Relaxed crystal structures

CsFeF3 (Cmmm), relaxed in r2SCAN+U:
{"group": "Cmmm", "cell": {"a": 5.919, "b": 6.069, "c": 4.337}, "sites": [["Cs", "2a", 0, 0, 0], ["Fe", "2c", 0.5, 0, 0.5], ["F", "2b", 0.5, 0, 0], ["F", "4f", 0.25, 0.25, 0.5]]}

KNiFeF6 (P4mm), relaxed in r2SCAN+U:
{"group": "P4mm", "cell": {"a": 3.944, "c": 7.995}, "sites": [["K", "1b", 0.5, 0.5, 0.28], ["Fe", "1a", 0, 0, -0.0063], ["Ni", "1a", 0, 0, 0.5156], ["F", "1a", 0, 0, 0.2375], ["F", "1a", 0, 0, 0.7647], ["F", "2c", 0.5, 0, 0.0125], ["F", "2c", 0.5, 0, 0.494]]}

CoFeF6 (P2/m), relaxed in r2SCAN+U:
{"group": "P2/m", "cell": {"a": 3.826, "b": 3.839, "c": 7.636, "beta": 91}, "sites": [["Co", "1a", 0, 0, 0], ["Fe", "1c", 0, 0, 0.5], ["F", "1b", 0, 0.5, 0], ["F", "1d", 0.5, 0, 0], ["F", "1f", 0, 0.5, 0.5], ["F", "1g", 0.5, 0, 0.5], ["F", "2m", 0.0089, 0, 0.7525]]}

NiFeF6 (P4/mmm), relaxed in r2SCAN+U:
{"group": "P4/mmm", "cell": {"a": 3.804, "c": 7.539}, "sites": [["Fe", "1a", 0, 0, 0], ["Ni", "1b", 0, 0, 0.5], ["F", "2g", 0, 0, 0.251], ["F", "2f", 0, 0.5, 0], ["F", "2e", 0, 0.5, 0.5]]}

NiFeF6 (P4/m), relaxed in r2SCAN+U:
{"group": "P4/m", "cell": {"a": 5.238, "c": 3.803}, "sites": [["Fe", "1a", 0, 0, 0], ["Ni", "1c", 0.5, 0.5, 0], ["F", "1b", 0, 0, 0.5], ["F", "1d", 0.5, 0.5, 0.5], ["F", "4j", 0.1949, 0.3038, 0]]}

KFeF4 (Cmcm), relaxed in r2SCAN+U:
{"group": "Cmcm", "cell": {"a": 3.942, "b": 12.131, "c": 7.662}, "sites": [["K", "4c", 0, 0.2711, 0.25], ["Fe", "4a", 0, 0, 0], ["F", "4b", 0, 0.5, 0], ["F", "4c", 0, 0.0378, 0.25], ["F", "8f", 0, 0.1518, 0.5508]]}

K2FeF4 (I4/mmm), relaxed in r2SCAN+U:
{"group": "I4/mmm", "cell": {"a": 4.174, "c": 12.851}, "sites": [["K", "4e", 0, 0, 0.3583], ["Fe", "2a", 0, 0, 0], ["F", "4c", 0, 0.5, 0], ["F", "4e", 0, 0, 0.1565]]}
